Relaxed surfaces of RbCu9Sn4 (R-3m)

Miller indices refer to the conventional cell with roughly a = 4.2 Å, c = 52.1 Å. A slab's termination, or an adsorbate's site, needn't be the most stable one. Unless it was free, the lattice is the bulk crystal's, which may come from another functional.

A (0001) slab (18 Cu, 2 Rb and 8 Sn atoms), relaxed in r2SCAN+rVV10:
28
Lattice="4.0992 0 0 0 7.1 0 0 0 33.4008" pbc="T T F"
Rb 0 7.076 8.189
Sn 0 2.462 10.704
Sn 2.05 5.818 10.752
Cu 2.05 1.17 11.757
Cu 0 4.747 11.871
Cu 0 0.013 12.591
Cu 2.05 3.539 12.609
Cu 0 2.368 13.37
Cu 2.05 5.915 13.401
Cu 2.05 1.193 14.159
Cu 0 4.722 14.233
Sn 0 0.01 15.327
Sn 2.05 3.536 15.359
Cu 2.05 1.183 16.7
Cu 0 4.733 16.7
Sn 2.05 5.931 18.041
Sn 0 2.356 18.074
Cu 2.05 1.173 19.242
Cu 0 4.744 19.168
Cu 2.05 3.552 20
Cu 0 7.099 20.031
Cu 0 2.354 20.81
Cu 2.05 5.928 20.792
Cu 0 4.72 21.53
Cu 2.05 1.196 21.644
Sn 2.05 3.648 22.649
Sn 0 7.004 22.697
Rb 0 2.391 25.212

A (11-26) slab (54 Cu, 6 Rb and 24 Sn atoms), relaxed in r2SCAN+rVV10 with the first 34 atoms held:
84
Lattice="7.1 0 0 2.3667 17.9745 0 0 0 28.5963" pbc="T T F"
Cu 3.55 9.407 12.06
Cu 4.733 0.952 12.185
Cu 5.917 10.189 12.243
Cu 7.1 1.709 12.362
Cu 8.283 10.946 12.42
Cu 2.367 2.491 12.545
Cu 4.733 3.272 12.728
Sn 3.55 11.986 12.664
Sn 7.1 4.387 12.989
Cu 4.733 5.715 13.3
Rb 5.917 14.703 13.3
Sn 2.367 7.043 13.611
Cu 4.733 8.158 13.873
Sn 8.283 17.419 13.937
Cu 7.1 8.94 14.056
Cu 1.183 0.485 14.18
Cu 2.367 9.722 14.239
Cu 3.55 1.241 14.358
Cu 4.733 10.478 14.416
Cu 5.917 2.023 14.541
Cu 1.183 2.805 14.724
Sn 7.1 11.518 14.66
Sn 3.55 3.92 14.985
Cu 1.183 5.248 15.296
Rb 2.367 14.235 15.296
Sn 5.917 6.576 15.607
Cu 1.183 7.691 15.868
Sn 4.733 16.952 15.932
Cu 3.55 8.472 16.051
Cu 4.733 0.017 16.176
Cu 5.917 9.254 16.234
Cu 7.1 0.774 16.353
Cu 8.283 10.011 16.412
Cu 2.367 1.556 16.536
Sn 2.387 3.124 8.049
Rb 5.082 17.343 8.036
Cu 4.762 2.043 8.405
Cu 6.979 2.928 8.517
Cu 4.591 4.392 8.766
Sn 6.873 5.544 8.995
Cu 2.358 5.643 8.954
Cu 4.538 6.776 9.43
Sn 2.272 8.229 9.441
Cu 4.666 9.169 9.932
Sn 5.957 0.364 9.954
Cu 1.158 1.541 10.112
Cu 7.111 9.621 10.061
Cu 2.369 10.68 10.311
Cu 3.497 2.233 10.449
Sn 7.178 12.16 10.374
Cu 4.754 11.447 10.457
Cu 5.867 3.035 10.605
Cu 1.172 3.852 10.665
Rb 2.401 14.953 10.786
Sn 3.536 4.899 11.167
Cu 1.164 6.241 11.276
Sn 5.912 7.504 11.585
Sn 4.657 17.913 11.843
Cu 1.218 8.609 11.906
Cu 4.699 2.355 16.691
Sn 3.626 11.024 16.754
Sn 7.105 3.459 17.011
Cu 4.752 4.722 17.32
Sn 2.381 6.064 17.429
Rb 5.882 13.984 17.81
Cu 4.745 7.111 17.931
Cu 7.149 7.928 17.991
Cu 2.42 8.73 18.147
Cu 3.529 17.491 18.139
Sn 8.205 16.778 18.223
Cu 3.548 0.283 18.285
Cu 5.906 1.342 18.535
Cu 4.758 9.422 18.484
Sn 7.059 10.599 18.642
Cu 1.25 1.794 18.664
Sn 3.645 2.734 19.155
Cu 1.379 4.187 19.167
Cu 3.559 5.32 19.642
Sn 6.144 5.419 19.602
Cu 1.326 6.571 19.83
Cu 6.037 8.035 20.079
Cu 8.255 8.921 20.191
Sn 3.53 7.839 20.547
Rb 3.202 11.595 20.56

A (1 1 -2 12) slab (54 Cu, 6 Rb and 24 Sn atoms), relaxed in r2SCAN+rVV10 with the first 46 atoms held:
84
Lattice="7.1 0 0 2.3667 19.3259 0 0 0 30.2368" pbc="T T F"
Cu 2.367 4.695 12.224
Cu 1.183 0.099 12.334
Rb 5.917 9.762 12.334
Cu 2.367 14.829 12.445
Cu 4.733 5.398 12.554
Cu 4.733 15.556 12.785
Sn 5.917 1.334 12.913
Sn 7.1 6.366 13.007
Cu 7.1 16.283 13.126
Cu 1.183 2.371 13.399
Sn 8.283 12.289 13.518
Sn 2.367 17.32 13.612
Cu 3.55 3.098 13.739
Cu 3.55 13.256 13.971
Cu 5.917 3.825 14.08
Rb 2.367 8.892 14.19
Cu 7.1 18.555 14.19
Cu 5.917 13.959 14.301
Cu 1.183 4.529 14.41
Cu 8.283 14.687 14.641
Sn 2.367 0.465 14.769
Sn 3.55 5.496 14.863
Cu 3.55 15.414 14.982
Cu 4.733 1.501 15.255
Sn 4.733 11.419 15.374
Sn 5.917 16.451 15.468
Cu 7.1 2.228 15.595
Cu 7.1 12.386 15.827
Cu 2.367 2.956 15.936
Rb 5.917 8.023 16.046
Cu 3.55 17.686 16.046
Cu 2.367 13.09 16.157
Cu 4.733 3.659 16.266
Cu 4.733 13.817 16.498
Sn 8.283 18.921 16.625
Sn 7.1 4.627 16.719
Cu 7.1 14.544 16.838
Cu 1.183 0.632 17.111
Sn 8.283 10.55 17.23
Sn 2.367 15.581 17.324
Cu 3.55 1.359 17.451
Cu 3.55 11.517 17.683
Cu 5.917 2.086 17.792
Rb 2.367 7.153 17.902
Cu 7.1 16.816 17.902
Cu 5.917 12.221 18.013
Sn 7.041 15.622 8.187
Sn 4.622 17.271 8.564
Cu 2.101 16.925 8.876
Sn 6.901 0.213 9.549
Rb 8.465 12.535 9.501
Cu 7.018 17.993 9.496
Cu 2.434 0.184 10.022
Cu 3.358 15.147 10.203
Cu 5.732 15.422 10.475
Sn 1.951 2.658 10.707
Cu 8.092 15.997 10.79
Cu 3.19 17.308 11.103
Cu 4.517 3.226 11.558
Sn 4.622 13.176 11.563
Cu 8.163 18.438 11.687
Sn 5.645 17.825 11.762
Cu 7.014 3.949 11.918
Cu 7.047 14.108 12.093
Cu 3.411 1.07 12.306
Cu 4.872 15.846 17.931
Cu 1.236 2.807 18.144
Cu 8.37 12.966 18.318
Cu 2.487 17.803 18.55
Sn 5.005 18.416 18.475
Sn 3.662 3.739 18.674
Cu 3.767 13.689 18.678
Cu 7.46 18.933 19.134
Cu 0.191 0.918 19.447
Sn 6.333 14.257 19.53
Cu 2.552 1.493 19.761
Cu 4.926 1.768 20.034
Cu 5.849 16.731 20.215
Rb 6.918 4.38 20.735
Sn 8.482 16.702 20.688
Cu 3.632 18.248 20.741
Cu 8.549 19.316 21.361
Sn 6.028 18.97 21.672
Sn 1.242 1.293 22.05

A (11-29) slab (54 Cu, 6 Rb and 24 Sn atoms), relaxed in r2SCAN+rVV10 with the first 39 atoms held:
84
Lattice="7.1 0 0 -1.1833 18.5495 0 0 0 29.5198" pbc="T T F"
Cu 3.55 16.755 12.171
Sn 5.917 4.787 12.311
Cu 5.917 17.488 12.429
Cu 1.183 5.867 12.691
Cu 1.183 18.245 12.695
Rb 2.367 12.435 12.826
Cu 4.733 0.453 12.961
Cu 3.55 6.625 12.957
Cu 5.917 7.382 13.223
Sn 0 1.534 13.341
Cu 1.183 8.115 13.481
Cu 4.733 2.821 13.793
Sn 3.55 9.123 13.835
Sn 4.733 15.068 13.751
Cu 0 16.075 14.105
Sn 2.367 4.108 14.245
Cu 2.367 16.808 14.363
Cu 4.733 5.188 14.625
Cu 4.733 17.566 14.629
Rb 5.917 11.756 14.76
Cu 0 5.945 14.891
Cu 0 18.324 14.895
Cu 2.367 6.703 15.157
Sn 3.55 0.854 15.275
Cu 4.733 7.436 15.415
Cu 1.183 2.141 15.727
Sn 1.183 14.388 15.685
Sn 0 8.444 15.769
Cu 3.55 15.396 16.039
Sn 5.917 3.428 16.179
Cu 5.917 16.129 16.296
Cu 1.183 4.508 16.558
Cu 1.183 16.887 16.563
Rb 2.367 11.076 16.694
Cu 3.55 5.266 16.825
Cu 3.55 17.644 16.829
Cu 5.917 6.023 17.091
Sn 0 0.175 17.208
Cu 1.183 6.757 17.348
Rb 1.357 15.803 7.814
Sn 2.376 0.9 8.316
Cu 3.554 18.308 8.516
Cu 6.968 0.599 8.741
Cu 4.606 2.052 9.158
Sn 6.888 3.162 9.51
Cu 2.372 3.297 9.49
Sn 4.725 16.441 9.84
Cu 4.545 4.345 10.095
Cu -0.062 17.585 10.195
Sn 2.296 5.815 10.261
Rb 5.74 13.014 10.602
Cu 2.299 18.209 10.578
Cu 5.859 0.457 10.824
Cu 4.713 6.683 10.858
Cu 1.168 1.274 10.971
Cu 0.052 7.212 11.03
Cu 2.454 8.175 11.38
Sn 3.537 2.236 11.583
Cu 4.88 8.914 11.608
Sn 0.21 9.697 11.615
Sn 1.108 15.782 11.704
Cu 1.175 3.572 11.851
Cu 4.764 1.408 17.686
Sn 3.606 7.718 17.802
Sn 2.405 2.713 17.927
Sn 4.555 13.815 17.892
Cu -0.125 14.644 17.924
Cu 2.303 15.366 18.144
Cu 4.744 3.746 18.544
Cu 4.697 16.303 18.488
Cu 0.052 4.41 18.652
Cu 0.031 16.874 18.676
Cu 2.403 5.276 18.939
Sn 2.444 17.729 19.258
Cu 1.367 0.674 19.438
Cu 4.728 5.977 19.383
Rb 5.825 10.373 19.397
Sn 0.024 6.947 19.634
Cu 3.563 1.691 20.034
Sn 6.145 1.888 20.037
Cu 1.363 2.994 20.368
Cu 6.149 4.475 20.782
Cu 1.309 5.271 21.092
Sn 3.645 4.106 21.196

A (1 1 -2 12) slab (54 Cu, 6 Rb and 24 Sn atoms), relaxed in r2SCAN+rVV10 with the first 32 atoms held:
84
Lattice="7.1 0 0 2.3667 19.3259 0 0 0 26.7635" pbc="T T F"
Sn 3.55 8.974 11.27
Cu 3.55 18.892 11.389
Cu 4.733 4.979 11.662
Sn 4.733 14.897 11.781
Sn 3.55 0.603 11.875
Cu 7.1 5.706 12.003
Cu 7.1 15.864 12.234
Cu 2.367 6.434 12.343
Cu 1.183 1.838 12.454
Rb 5.917 11.501 12.454
Cu 2.367 16.568 12.564
Cu 4.733 7.137 12.673
Cu 4.733 17.295 12.905
Sn 5.917 3.073 13.032
Sn 7.1 8.104 13.126
Cu 7.1 18.022 13.245
Cu 1.183 4.11 13.518
Sn 8.283 14.028 13.637
Sn 2.367 19.059 13.731
Cu 3.55 4.837 13.859
Cu 3.55 14.995 14.091
Cu 5.917 5.564 14.199
Cu 4.733 0.968 14.31
Rb 2.367 10.631 14.31
Cu 5.917 15.698 14.42
Cu 1.183 6.268 14.529
Cu 8.283 16.426 14.761
Sn 2.367 2.204 14.888
Sn 3.55 7.235 14.982
Cu 3.55 17.153 15.101
Cu 4.733 3.24 15.374
Sn 4.733 13.158 15.493
Cu 4.181 6.561 7.868
Rb 5.073 14.983 7.901
Sn 3.012 4.235 8.159
Cu 6.652 7.18 8.224
Cu 2.155 7.918 8.615
Sn 4.714 18.703 8.574
Cu 7.064 17.552 8.723
Cu 4.621 8.623 8.915
Cu 2.239 18.221 8.949
Sn 7.074 9.548 8.977
Cu 0.76 3.514 9.181
Sn 5.769 4.931 9.233
Cu 4.57 0.477 9.469
Cu 2.447 1.812 9.711
Cu 1.151 5.896 9.696
Sn 8.356 15.673 9.914
Sn 6.915 1.313 10.022
Rb 2.324 12.212 10.086
Cu 3.522 6.554 10.185
Cu 4.672 2.791 10.446
Cu 3.572 16.738 10.357
Cu 5.932 7.374 10.605
Cu 1.164 8.072 10.825
Cu 5.86 17.438 10.804
Cu 8.221 18.164 11.077
Sn 2.358 4.037 11.272
Sn 5.925 18.095 15.491
Cu 7.162 3.968 15.687
Cu 7.119 14.06 15.939
Cu 2.423 4.694 15.96
Cu 2.351 14.758 16.159
Cu 1.245 0.015 16.318
Cu 4.712 5.394 16.407
Cu 4.762 15.578 16.578
Sn 6.102 1.493 16.742
Rb 5.959 9.92 16.678
Sn 7.027 6.459 16.849
Cu 3.47 0.994 17.053
Cu 7.133 16.236 17.068
Cu 1.346 2.329 17.294
Sn 2.514 17.201 17.531
Cu 7.524 18.618 17.583
Cu 6.044 3.911 17.814
Sn 8.309 12.584 17.787
Cu 3.663 13.509 17.849
Cu 1.219 4.58 18.041
Cu 6.128 14.214 18.148
Sn 3.569 3.429 18.189
Cu 8.731 14.952 18.539
Sn 5.271 17.897 18.604
Rb 3.21 7.149 18.863
Cu 4.102 15.571 18.895

A (1 2 -3 11) slab (72 Cu, 8 Rb and 32 Sn atoms), relaxed in r2SCAN+rVV10 with the first 49 atoms held:
112
Lattice="10.8454 0 0 -3.8734 18.1792 0 0 0 29.029" pbc="T T F"
Cu 6.972 1.483 12.542
Sn 0 6.348 12.516
Cu 5.423 18.02 12.545
Sn 4.648 3.479 12.638
Cu 2.324 4.914 12.577
Cu 8.521 8.344 12.612
Cu 6.197 9.986 12.609
Sn -0.775 16.75 13.117
Cu 0.775 0.468 13.186
Cu 9.296 2.135 13.19
Rb 3.873 13.822 13.223
Cu 2.324 7.329 13.256
Cu 0 8.996 13.26
Sn 8.521 10.893 13.329
Cu 3.099 1.12 13.833
Sn 6.972 5.985 13.807
Cu 1.549 17.657 13.836
Sn 0.775 3.116 13.93
Cu 9.296 4.551 13.869
Cu 4.648 7.981 13.904
Cu 2.324 9.623 13.901
Sn 6.197 16.387 14.408
Cu 7.747 0.105 14.477
Cu 5.423 1.772 14.481
Cu 9.296 6.966 14.548
Rb 0 13.459 14.514
Cu 6.972 8.633 14.552
Sn 4.648 10.53 14.62
Cu 10.071 0.757 15.125
Sn 3.099 5.622 15.099
Cu -2.324 17.294 15.128
Sn 7.747 2.753 15.222
Cu 5.423 4.187 15.16
Cu 0.775 7.618 15.195
Cu -1.549 9.26 15.193
Sn 2.324 16.024 15.7
Cu 1.549 1.409 15.773
Cu 5.423 6.603 15.839
Cu 3.099 8.27 15.843
Rb 6.972 13.095 15.806
Cu 0 17.921 15.769
Sn 0.775 10.167 15.912
Cu 6.197 0.394 16.417
Sn -0.775 5.259 16.391
Cu 4.648 16.931 16.42
Sn 3.873 2.39 16.513
Cu 1.549 3.824 16.452
Cu 7.747 7.255 16.487
Cu 5.423 8.897 16.484
Rb 4.337 16.662 8.187
Sn 7.701 2.307 8.345
Cu 10.035 1.085 8.876
Cu 7.705 4.765 9.22
Cu 9.872 3.378 9.448
Rb 0 16.321 9.426
Cu 1.398 1.721 9.463
Sn 3.907 1.876 9.483
Sn 7.696 7.271 9.846
Cu 6.227 0.822 10.01
Sn 1.296 4.384 10.044
Cu -1.012 5.706 10.181
Cu 6.005 3.207 10.327
Cu 3.817 4.453 10.387
Sn 7.053 17.461 10.532
Cu 8.526 1.191 10.708
Cu -0.821 8.11 10.727
Cu 7.877 9.665 10.824
Sn 3.749 6.974 11.023
Cu 6.037 5.474 11.178
Cu 2.338 0.274 11.277
Cu -0.036 1.926 11.321
Cu 1.531 8.561 11.314
Cu -0.656 10.387 11.38
Rb 7.746 13.979 11.526
Sn 8.254 3.829 11.559
Sn 3.047 17.136 11.712
Cu 2.321 2.58 11.834
Sn 1.76 11.066 11.781
Cu 4.636 0.835 11.939
Cu 6.123 7.781 11.903
Cu 3.869 9.372 12.018
Cu 6.996 17.555 17.006
Cu 8.605 0.963 17.149
Cu -0.75 7.932 17.099
Cu 1.53 6.145 17.212
Sn 7.736 9.848 17.235
Sn -1.676 15.901 17.253
Sn 6.405 4.794 17.61
Cu 2.372 0.23 17.739
Cu 3.81 6.995 17.698
Cu 0.733 16.603 17.697
Cu 8.7 3.325 17.754
Cu 1.57 8.455 17.827
Sn 0.126 1.784 17.996
Cu 6.132 7.418 18.204
Cu 3.027 17.374 18.249
Cu 4.727 0.695 18.35
Rb 3.378 13.644 18.309
Sn 3.786 9.76 18.376
Cu 8.644 5.639 18.602
Cu -0.002 4.307 18.66
Cu 4.81 3.1 18.875
Cu 8.446 7.99 18.973
Sn 7.019 1.706 19.098
Sn 2.506 4.259 19.057
Cu 4.694 5.534 19.488
Sn -0.102 6.866 19.553
Cu 2.429 6.88 19.606
Rb -0.346 10.68 19.674
Cu 4.588 7.844 20.028
Sn 6.556 9.504 20.049
Cu 6.852 6.559 20.208

A (2 1 -3 10) slab (72 Cu, 8 Rb and 32 Sn atoms), relaxed in r2SCAN+rVV10 with the first 50 atoms held:
112
Lattice="10.8454 0 0 1.5493 18.0633 0 0 0 27.9043" pbc="T T F"
Sn 3.873 0.821 11.745
Cu 6.972 11.247 11.85
Cu 6.197 1.966 11.913
Cu 2.324 7.038 12.002
Rb 3.099 16.07 12.002
Cu 9.296 12.11 12.091
Cu 8.521 2.83 12.154
Sn 11.62 13.256 12.26
Cu 10.845 3.719 12.389
Sn 6.972 8.581 12.531
Cu 2.324 4.607 12.623
Cu 9.296 9.801 12.681
Sn 4.648 5.827 12.773
Cu 11.62 10.69 12.915
Sn 10.845 1.153 13.045
Cu 3.099 11.579 13.15
Cu 2.324 2.299 13.213
Cu 9.296 7.37 13.302
Rb 10.071 16.402 13.302
Cu 5.423 12.442 13.391
Cu 4.648 3.162 13.454
Sn 7.747 13.588 13.56
Cu 6.972 4.051 13.689
Sn 3.099 8.914 13.831
Cu 9.296 4.94 13.923
Cu 5.423 10.134 13.981
Sn 0.775 6.16 14.073
Cu 7.747 11.022 14.215
Sn 6.972 1.485 14.345
Cu 10.071 11.911 14.45
Cu 9.296 2.631 14.513
Cu 5.423 7.703 14.602
Rb 6.197 16.734 14.602
Cu 1.549 12.775 14.691
Cu 0.775 3.494 14.754
Sn 3.873 13.92 14.86
Cu 3.099 4.383 14.989
Sn 10.071 9.246 15.131
Cu 5.423 5.272 15.223
Cu 1.549 10.466 15.281
Sn 7.747 6.492 15.373
Cu 3.873 11.354 15.515
Sn 3.099 1.818 15.645
Cu 6.197 12.243 15.75
Cu 5.423 2.963 15.813
Cu 1.549 8.035 15.902
Rb 2.324 17.067 15.902
Cu 8.521 13.107 15.991
Cu 7.747 3.827 16.054
Sn 10.845 14.252 16.16
Cu 7.854 9.922 8.227
Cu 10.072 10.868 8.331
Rb 1.236 13.704 8.346
Sn 1.652 9.945 8.562
Sn 7.924 7.327 8.786
Cu 10.222 8.557 8.802
Cu 4.032 10.464 9.424
Cu 1.576 7.423 9.456
Cu 6.295 11.379 9.451
Cu 10.286 6.234 9.577
Sn 8.603 12.504 9.601
Cu 7.956 3.23 9.898
Cu 10.324 3.88 10.05
Sn 1.883 4.879 9.965
Sn 4.035 7.809 10.001
Cu 6.252 9.071 9.983
Rb 7.061 15.745 10.105
Sn 7.772 0.712 10.32
Cu 8.602 9.886 10.423
Cu 10.101 1.621 10.633
Cu 10.883 10.9 10.633
Cu 6.272 6.666 10.768
Cu 2.35 11.723 10.781
Cu 1.557 2.463 10.934
Sn 4.691 12.822 10.88
Cu 3.874 3.379 11.13
Cu 6.207 4.268 11.342
Cu 2.304 9.42 11.331
Sn 8.574 5.472 11.43
Sn 10.81 8.219 11.368
Cu 4.679 10.218 11.704
Cu 10.039 4.855 16.201
Sn 3.909 6.854 16.536
Sn 6.145 9.601 16.474
Cu 1.57 5.653 16.573
Cu 8.512 10.805 16.562
Cu 10.845 11.694 16.775
Sn 10.028 2.251 17.025
Cu 2.316 12.61 16.97
Cu 1.523 3.35 17.123
Cu 8.447 8.407 17.137
Cu 3.835 4.173 17.272
Cu 4.618 13.452 17.271
Cu 6.117 5.187 17.481
Sn 6.947 14.361 17.584
Rb 9.207 17.391 17.799
Cu 8.467 6.002 17.921
Sn 10.684 7.265 17.904
Sn 1.991 10.194 17.94
Cu 4.395 11.194 17.855
Cu 6.763 11.843 18.007
Sn 6.116 2.569 18.303
Cu 4.433 8.84 18.327
Cu 2.297 7.65 18.448
Cu 8.424 3.694 18.453
Cu 10.687 4.61 18.48
Cu 4.497 6.517 19.102
Sn 6.794 7.746 19.118
Sn 2.222 5.128 19.343
Rb 2.638 1.369 19.558
Cu 4.647 4.205 19.574
Cu 6.865 5.151 19.677

A (1 0 -1 10) slab (72 Cu, 8 Rb and 32 Sn atoms), relaxed in r2SCAN+rVV10 with the first 40 atoms held:
112
Lattice="8.1983 0 0 0 21.1259 0 0 0 27.6633" pbc="T T F"
Cu 2.05 9.145 11.766
Cu 6.149 9.145 11.766
Sn 0 15.007 12.087
Sn 4.099 15.007 12.087
Cu 0 10.473 12.296
Cu 4.099 10.473 12.296
Cu 2.05 16.618 12.426
Cu 6.149 16.618 12.426
Sn 2.05 12.084 12.635
Sn 6.149 12.084 12.635
Cu 0 17.946 12.957
Cu 4.099 17.946 12.957
Sn 2.05 6.951 13.249
Sn 6.149 6.951 13.249
Cu 2.05 19.274 13.487
Cu 6.149 19.274 13.487
Cu 0 8.499 13.631
Cu 4.099 8.499 13.631
Rb 0 3.977 13.832
Rb 4.099 3.977 13.832
Cu 2.05 14.54 13.832
Cu 6.149 14.54 13.832
Cu 0 20.581 14.032
Cu 4.099 20.581 14.032
Cu 2.05 9.805 14.176
Cu 6.149 9.805 14.176
Sn 2.05 1.003 14.414
Sn 6.149 1.003 14.414
Cu 0 11.133 14.706
Cu 4.099 11.133 14.706
Sn 2.05 16.996 15.028
Sn 6.149 16.996 15.028
Cu 2.05 12.461 15.237
Cu 6.149 12.461 15.237
Cu 0 18.607 15.367
Cu 4.099 18.607 15.367
Sn 0 14.073 15.576
Sn 4.099 14.073 15.576
Cu 2.05 19.935 15.898
Cu 6.149 19.935 15.898
Rb 0.081 17.75 5.406
Cu 4.076 16.785 8.298
Cu 2.053 6.168 8.379
Cu 0.014 16.806 8.4
Cu 6.152 6.038 8.481
Sn 2.07 18.421 8.525
Sn 6.123 18.36 8.483
Cu 0.041 7.392 8.782
Cu 4.064 7.394 8.778
Sn 2.056 13.399 9.005
Sn 6.143 13.053 9.34
Cu 2.053 8.636 9.36
Rb 2.057 1.551 9.545
Cu 4.166 14.734 9.534
Cu 8.133 14.714 9.532
Cu 6.151 8.198 9.588
Sn 4.336 10.01 9.619
Sn 7.968 10.007 9.62
Sn 0.084 4.992 9.764
Sn 4.02 4.999 9.769
Cu 2.048 16.045 9.806
Cu 6.154 16.09 9.852
Cu 2.053 11.086 10.206
Rb 6.152 1.959 10.562
Cu 4.086 17.259 10.64
Cu 2.049 6.573 10.714
Cu 0.018 17.264 10.693
Cu 0.057 12.532 10.821
Cu 4.04 12.539 10.827
Cu 6.153 6.102 10.869
Cu 2.057 18.606 11.085
Cu 6.148 18.602 11.065
Cu 4.164 7.672 11.305
Cu 8.134 7.674 11.306
Sn 0.006 20.156 11.451
Sn 4.101 20.159 11.452
Sn 0.001 8.921 16.211
Sn 4.105 8.924 16.212
Cu 0.065 0.282 16.358
Cu 4.035 0.28 16.358
Cu 2.049 10.478 16.599
Cu 6.156 10.474 16.578
Cu 2.054 1.851 16.794
Cu 4.156 16.548 16.842
Cu 8.139 16.541 16.837
Cu 6.148 1.381 16.949
Cu 4.117 11.816 16.971
Cu 8.186 11.82 17.023
Rb 2.053 5.995 17.101
Cu 6.152 17.994 17.457
Cu 2.055 12.99 17.811
Sn 4.183 2.962 17.9
Sn 8.119 2.954 17.894
Cu 6.147 13.035 17.857
Sn 0.237 19.07 18.044
Sn 3.869 19.073 18.043
Rb 6.156 6.403 18.119
Cu 0.067 14.346 18.13
Cu 4.034 14.366 18.131
Cu 2.052 20.882 18.075
Sn 2.044 16.026 18.324
Cu 6.152 20.444 18.303
Sn 6.155 15.681 18.659
Cu 4.14 0.562 18.881
Cu 8.163 0.56 18.885
Sn 6.17 10.658 19.138
Cu 2.052 1.916 19.183
Sn 2.024 10.72 19.181
Cu 6.152 1.786 19.284
Cu 4.113 12.273 19.263
Cu 8.175 12.295 19.365
Rb 4.18 11.33 22.257

A (01-18) slab (36 Cu, 4 Rb and 16 Sn atoms), relaxed in r2SCAN+rVV10 with the first 24 atoms held:
56
Lattice="4.0992 0 0 0 19.8971 0 0 0 27.6548" pbc="T T F"
Cu 0 7.495 11.471
Sn 2.05 15.032 11.512
Cu 2.05 5.543 11.76
Sn 0 3.266 11.874
Cu 2.05 1.504 12.266
Rb 2.05 11.452 12.266
Sn 0 19.638 12.658
Cu 2.05 17.362 12.772
Sn 2.05 7.872 13.02
Cu 0 15.409 13.061
Cu 0 5.686 13.183
Cu 2.05 3.71 13.46
Cu 0 17.505 14.195
Cu 2.05 15.529 14.472
Cu 2.05 5.806 14.594
Sn 0 13.343 14.635
Cu 0 3.854 14.883
Sn 2.05 1.577 14.997
Rb 0 9.763 15.389
Cu 0 19.712 15.389
Sn 2.05 17.949 15.78
Cu 0 15.673 15.895
Sn 0 6.183 16.143
Cu 2.05 13.72 16.184
Sn 0 17.504 7.935
Cu 2.05 8.461 8.128
Cu 0 0.729 8.19
Cu 2.05 19.16 8.44
Cu 0 7.009 8.589
Sn 2.05 5.017 8.682
Rb 0 13.866 8.696
Cu 0 3.223 9.092
Sn 2.05 1.659 9.52
Sn 0 9.411 9.517
Cu 2.05 17.116 9.833
Cu 0 19.053 9.939
Cu 2.05 7.311 10.158
Cu 0 5.373 10.361
Cu 2.05 19.207 11.129
Cu 0 17.099 11.312
Cu 2.05 4.116 16.343
Cu 0 2.008 16.526
Cu 2.05 15.842 17.294
Cu 0 13.905 17.497
Cu 2.05 2.162 17.716
Cu 0 4.099 17.822
Sn 2.05 11.804 18.138
Sn 0 19.556 18.135
Cu 2.05 17.992 18.562
Rb 2.05 7.349 18.959
Sn 0 16.199 18.973
Cu 2.05 14.206 19.066
Cu 0 2.056 19.215
Cu 2.05 0.589 19.464
Cu 0 12.754 19.527
Sn 2.05 3.711 19.719

A (2 1 -3 13) slab (72 Cu, 8 Rb and 32 Sn atoms), relaxed in r2SCAN+rVV10 with the first 45 atoms held:
112
Lattice="10.8454 0 0 -2.324 18.4414 0 0 0 26.9837" pbc="T T F"
Cu 0.775 1.918 11.565
Cu 1.549 8.909 11.599
Rb 0 14.634 11.582
Cu 3.099 2.821 11.736
Sn 5.423 4.048 11.8
Cu 3.873 9.812 11.77
Cu 6.197 10.69 11.949
Sn 8.521 11.845 12.037
Cu 10.071 5.625 12.219
Sn -1.549 17.846 12.4
Cu 3.099 0.559 12.488
Sn 3.873 7.201 12.637
Cu 5.423 1.438 12.667
Cu 6.197 8.429 12.701
Cu 7.747 2.341 12.838
Cu 8.521 9.332 12.872
Rb 6.972 15.057 12.855
Cu 10.071 3.244 13.01
Cu 0 10.235 13.043
Sn 1.549 4.471 13.073
Cu 2.324 11.113 13.223
Sn 4.648 12.268 13.31
Cu 6.197 6.048 13.492
Sn 5.423 18.269 13.673
Cu 10.071 0.982 13.761
Cu 1.549 1.861 13.94
Sn 0 7.624 13.911
Cu 2.324 8.852 13.974
Cu 3.873 2.764 14.112
Cu 4.648 9.755 14.145
Rb 3.099 15.48 14.129
Cu 6.197 3.667 14.283
Sn 8.521 4.894 14.346
Cu 6.972 10.658 14.317
Cu 9.296 11.536 14.496
Sn 0.775 12.691 14.584
Cu 2.324 6.471 14.765
Sn 3.873 0.251 14.947
Cu 6.197 1.405 15.034
Cu 8.521 2.284 15.214
Sn 6.972 8.047 15.184
Cu 9.296 9.275 15.247
Cu 0 3.187 15.385
Cu 0.775 10.178 15.419
Rb -0.775 15.903 15.402
Sn -1.249 10.168 8.092
Cu 7.198 9.28 8.196
Cu 4.821 8.344 8.275
Rb 8.014 13.438 8.455
Sn 4.693 5.712 8.906
Sn 2.96 3.082 8.992
Cu 6.91 7.085 8.993
Cu 8.943 1.232 9.217
Cu 0.473 2.124 9.164
Cu 9.25 7.877 9.179
Cu 0.782 9.014 9.282
Cu 3.113 9.808 9.381
Sn 5.464 10.827 9.385
Rb 3.841 14.224 9.69
Cu 7.025 4.781 9.839
Sn 6.362 17.139 9.799
Sn 0.694 6.542 9.883
Cu -2.227 18.34 9.948
Cu 3.088 7.553 10.043
Cu 2.409 0.718 10.154
Cu 4.745 1.602 10.331
Sn 9.307 3.578 10.431
Cu 7.043 2.383 10.467
Cu 0.973 4.119 10.516
Cu 5.418 8.402 10.511
Cu 7.768 9.378 10.547
Cu -0.783 10.329 10.671
Sn 1.562 11.409 10.678
Sn 2.242 17.539 10.888
Cu 3.096 5.255 10.996
Cu 6.906 0.085 11.064
Sn 7.79 6.738 11.429
Cu 9.238 0.841 11.548
Cu -0.775 8.049 11.482
Sn 4.657 5.301 15.416
Cu 2.33 4.108 15.519
Cu 3.149 11.17 15.456
Cu 9.207 6.945 15.895
Cu 5.466 12.001 15.873
Sn 7.838 12.93 16.113
Sn -0.059 0.59 16.221
Cu 2.184 1.93 16.443
Cu 4.591 2.689 16.386
Cu 6.929 3.692 16.529
Sn 2.862 8.431 16.546
Cu 5.161 9.705 16.537
Cu 7.484 10.431 16.67
Cu -1 11.179 16.85
Cu 9.382 4.755 16.904
Cu 5.188 7.312 17.107
Cu 1.288 11.928 17.069
Sn 3.563 13.134 17.245
Cu 2.921 5.836 17.305
Sn 0.445 6.624 17.446
Rb 6.088 16.041 17.355
Sn 7.454 1.18 17.501
Cu 9.71 2.516 17.529
Cu 0.873 4.011 17.519
Cu 0.77 9.536 17.755
Cu 3.145 10.624 17.839
Cu 5.256 5.033 17.984
Sn 7.515 6.347 17.998
Sn 9.112 8.905 18.065
Cu 5.701 2.758 18.553
Sn 3.175 3.482 18.555
Cu 7.914 3.782 18.643
Rb 1.639 18.247 18.675
